Relaxed structures: P4/mmm TiAl(110) on P-3m1 BaMg2Sb2(0001)

6 cells of TiAl(110) on 5 of BaMg2Sb2(0001), with [001] along [1-100]; the film is strained by +1.8% and +0.3% in the plane and −1.0% along its normal. The learned potential PET-MAD placed the film on the substrate, for up to three pairs of terminations. DFT then relaxed up to 6 Å on each side of the interface, with the rest of the substrate held and the rest of the film rigid, and the same atoms of each slab alone.

The interface (36 Al, 15 Ba, 30 Mg, 30 Sb and 36 Ti atoms), relaxed in r2SCAN+rVV10:
147
Lattice="0 8.2721 0 -11.9397 -4.136 0 0 0 48" pbc="T T F"
Mg -9.556 -2.755 6.951
Mg -7.168 1.381 6.951
Mg -2.392 1.381 6.951
Mg -4.78 5.517 6.951
Mg -0.004 5.517 6.951
Sb -7.166 -1.378 7.484
Sb -9.554 2.758 7.484
Sb -4.778 2.758 7.484
Sb -0.002 2.758 7.484
Sb -2.39 6.894 7.484
Ba -11.938 -4.133 9.789
Ba -9.55 0.003 9.789
Ba -4.774 0.003 9.789
Ba -7.162 4.139 9.789
Ba -2.387 4.139 9.789
Sb -9.552 -2.757 11.971
Sb -7.164 1.379 11.971
Sb -2.388 1.379 11.971
Sb -4.776 5.515 11.971
Sb 0 5.515 11.971
Mg -7.164 -1.379 12.848
Mg -9.552 2.757 12.848
Mg -4.776 2.757 12.848
Mg 0 2.757 12.848
Mg -2.388 6.893 12.848
Mg -9.552 -2.757 14.867
Mg -7.164 1.379 14.867
Mg -2.388 1.379 14.867
Mg -4.776 5.515 14.867
Mg 0 5.515 14.867
Sb -7.164 -1.379 15.744
Sb -9.552 2.757 15.744
Sb -4.776 2.757 15.744
Sb 0 2.757 15.744
Sb -2.388 6.893 15.744
Ba -9.552 0 17.932
Ba -4.776 0 17.932
Ba 0 0 17.932
Ba -7.164 4.136 17.932
Ba -2.388 4.136 17.932
Sb -9.552 -2.757 20.12
Sb -7.164 1.379 20.12
Sb -2.388 1.379 20.12
Sb -4.776 5.515 20.12
Sb 0 5.515 20.12
Mg -7.164 -1.379 20.997
Mg -9.552 2.757 20.997
Mg -4.776 2.757 20.997
Mg 0 2.757 20.997
Mg -2.388 6.893 20.997
Mg -9.552 -2.757 23.016
Mg -7.164 1.379 23.016
Mg -2.388 1.379 23.016
Mg -4.776 5.515 23.016
Mg 0 5.515 23.016
Sb -7.164 -1.379 23.893
Sb -9.552 2.757 23.893
Sb -4.776 2.757 23.893
Sb 0 2.757 23.893
Sb -2.388 6.893 23.893
Ba -7.188 4.126 26.029
Ba -2.374 4.125 26.011
Ba -9.525 0.011 26.084
Ba -0.025 0.025 26.1
Ba -4.771 0.057 26.123
Sb -4.779 5.518 28.073
Sb -11.934 1.391 28.214
Sb -9.564 -2.744 28.28
Sb -7.122 1.327 28.533
Sb -2.43 1.283 28.592
Mg -7.142 -1.485 28.917
Mg -2.413 6.73 28.917
Mg -9.522 2.827 28.963
Mg -0.063 2.874 28.992
Mg -4.753 2.965 29.016
Ti -4.667 5.225 31.132
Ti -8.559 1.002 31.239
Ti -4.644 0.951 31.17
Ti -0.772 0.991 31.242
Ti -8.694 5.171 31.201
Ti -0.652 5.182 31.178
Al -6.645 3.106 31.311
Al -2.676 3.118 31.281
Al -10.639 -1.053 31.427
Al -6.647 -1.067 31.516
Al -10.633 3.078 31.469
Al -2.678 7.201 31.526
Al -8.644 -1.068 33.245
Al -4.663 -1.07 33.249
Al -8.632 3.079 33.226
Al -4.66 3.087 33.183
Al -0.698 3.085 33.219
Al -0.687 7.201 33.249
Ti -10.64 -3.113 33.279
Ti -10.633 1.005 33.28
Ti -6.636 1.066 33.259
Ti -2.687 1.069 33.258
Ti -6.643 5.099 33.275
Ti -2.684 5.097 33.278
Al -10.637 -1.06 35.213
Al -6.652 -1.057 35.199
Ti -8.64 1.011 35.248
Ti -4.663 1.015 35.245
Ti -0.688 1.011 35.249
Al -10.631 3.075 35.209
Al -6.647 3.077 35.212
Al -2.678 3.079 35.213
Ti -8.639 5.145 35.248
Ti -4.663 5.142 35.244
Ti -0.689 5.145 35.248
Al -2.676 7.215 35.198
Ti -10.633 -3.127 37.173
Al -8.643 -1.06 37.177
Al -4.664 -1.06 37.177
Ti -10.633 1.009 37.173
Ti -6.653 1.009 37.173
Ti -2.673 1.009 37.173
Al -8.643 3.076 37.177
Al -4.664 3.076 37.177
Al -0.684 3.076 37.177
Ti -6.653 5.145 37.173
Ti -2.673 5.145 37.173
Al -0.684 7.212 37.177
Ti -8.642 1.007 39.117
Ti -4.662 1.007 39.117
Ti -0.682 1.007 39.117
Ti -8.642 5.143 39.117
Ti -4.662 5.143 39.117
Ti -0.682 5.143 39.117
Al -10.633 -1.061 39.154
Al -6.653 -1.061 39.154
Al -10.633 3.076 39.154
Al -6.653 3.076 39.154
Al -2.673 3.076 39.154
Al -2.673 7.212 39.154
Ti -10.636 -3.127 41.06
Al -8.645 -1.062 41.071
Al -4.665 -1.062 41.071
Ti -10.636 1.009 41.06
Ti -6.656 1.009 41.06
Ti -2.676 1.009 41.06
Al -8.645 3.074 41.071
Al -4.665 3.074 41.071
Al -0.685 3.074 41.071
Ti -6.656 5.145 41.06
Ti -2.676 5.145 41.06
Al -0.685 7.21 41.071

The strained slab of P4/mmm TiAl(110) alone (36 Al and 36 Ti atoms), relaxed in r2SCAN+rVV10:
72
Lattice="0 8.2721 0 -11.9397 -4.136 0 0 0 23.04" pbc="T T F"
Al -10.635 -1.051 6.65
Al -2.675 3.085 6.65
Al -6.655 -1.051 6.65
Ti -8.646 1.018 6.661
Ti -4.665 1.017 6.661
Ti -0.686 1.017 6.661
Al -10.635 3.085 6.651
Al -6.655 3.085 6.65
Ti -8.645 5.153 6.661
Ti -4.665 5.153 6.661
Ti -0.685 5.154 6.661
Al -2.675 7.221 6.65
Al -8.644 -1.051 8.541
Al -4.664 -1.051 8.541
Al -8.644 3.085 8.541
Al -4.664 3.085 8.541
Al -0.684 3.085 8.54
Al -0.684 7.221 8.541
Ti -10.634 -3.118 8.604
Ti -10.633 1.016 8.603
Ti -6.654 1.017 8.603
Ti -2.673 1.018 8.603
Ti -6.653 5.153 8.604
Ti -2.674 5.153 8.603
Al -10.633 -1.051 10.54
Al -6.653 -1.051 10.539
Al -10.633 3.085 10.539
Al -6.653 3.085 10.54
Al -2.673 3.085 10.539
Al -2.673 7.221 10.539
Ti -8.643 1.017 10.554
Ti -4.663 1.017 10.554
Ti -0.683 1.017 10.554
Ti -8.643 5.153 10.554
Ti -4.663 5.153 10.554
Ti -0.683 5.153 10.554
Ti -10.632 -3.118 12.485
Al -8.643 -1.051 12.489
Al -4.663 -1.051 12.489
Ti -10.632 1.018 12.485
Ti -6.652 1.018 12.485
Ti -2.672 1.018 12.485
Al -8.643 3.085 12.489
Al -4.663 3.085 12.489
Al -0.683 3.085 12.489
Ti -6.652 5.154 12.485
Ti -2.672 5.154 12.485
Al -0.683 7.221 12.489
Ti -8.641 1.016 14.429
Ti -4.661 1.016 14.429
Ti -0.681 1.016 14.429
Ti -8.641 5.152 14.429
Ti -4.661 5.152 14.429
Ti -0.681 5.152 14.429
Al -10.632 -1.051 14.467
Al -6.653 -1.051 14.467
Al -10.632 3.085 14.467
Al -6.653 3.085 14.467
Al -2.673 3.085 14.467
Al -2.673 7.221 14.467
Ti -10.635 -3.118 16.372
Al -8.644 -1.053 16.383
Al -4.665 -1.053 16.383
Ti -10.635 1.018 16.372
Ti -6.655 1.018 16.372
Ti -2.675 1.018 16.372
Al -8.644 3.083 16.383
Al -4.665 3.083 16.383
Al -0.685 3.083 16.383
Ti -6.655 5.154 16.372
Ti -2.675 5.154 16.372
Al -0.685 7.219 16.383
